Relaxed structures: P4/mmm TiAl(110) on Fm-3m ScAs(100)

1 cell of TiAl(110) on 1 of ScAs(100), with [001] along [011]; the film is strained by −2.5% and −4.8% in the plane and +3.8% along its normal. The learned potential PET-MAD placed the film on the substrate, for up to three pairs of terminations. DFT then relaxed up to 6 Å on each side of the interface, with the rest of the substrate held and the rest of the film rigid, and the same atoms of each slab alone.

The interface (6 Al, 5 As, 5 Sc and 6 Ti atoms), relaxed in r2SCAN+rVV10:
22
Lattice="3.868 0 0 0 3.868 0 0 0 38.4" pbc="T T F"
As 1.936 1.936 7.495
Sc 3.866 0.005 7.676
As 3.867 0.001 10.315
Sc 1.934 1.936 10.293
Sc 0 0 13.033
As 1.934 1.934 13.033
Sc 1.935 1.933 15.738
As 0.001 3.867 15.738
Sc 0.001 3.865 18.336
As 1.935 1.931 18.744
Ti 0.001 1.93 20.751
Al 1.935 3.864 20.841
Al 1.935 1.93 22.796
Ti 0.001 3.864 22.798
Al 1.935 3.864 24.84
Ti 0.001 1.93 24.857
Al 1.934 1.93 26.901
Ti 0.002 3.863 26.893
Ti 3.867 1.929 28.941
Al 1.933 3.864 28.979
Al 1.931 1.928 30.992
Ti 3.865 3.861 30.99

The slab of Fm-3m ScAs(100) alone (5 As and 5 Sc atoms), relaxed in r2SCAN+rVV10:
10
Lattice="3.868 0 0 0 3.868 0 0 0 25.6" pbc="T T F"
As 1.936 1.936 7.263
Sc 3.866 0.005 7.444
As 3.867 0.001 10.083
Sc 1.934 1.936 10.061
Sc 0 0 12.801
As 1.934 1.934 12.801
As 0.002 3.863 15.513
Sc 1.936 1.929 15.558
Sc 0.004 3.86 18.164
As 1.938 1.926 18.352

The strained slab of P4/mmm TiAl(110) alone (6 Al and 6 Ti atoms), relaxed in r2SCAN+rVV10:
12
Lattice="3.868 0 0 0 3.868 0 0 0 24" pbc="T T F"
Ti 3.867 1.925 6.903
Al 1.933 3.859 6.889
Al 1.933 1.925 8.881
Ti 3.867 3.86 8.933
Ti 3.868 1.926 10.971
Al 1.933 3.86 10.961
Al 1.933 1.926 13.021
Ti 0 3.859 13.013
Ti 3.866 1.925 15.061
Al 1.932 3.86 15.098
Al 1.93 1.924 17.112
Ti 3.864 3.857 17.11
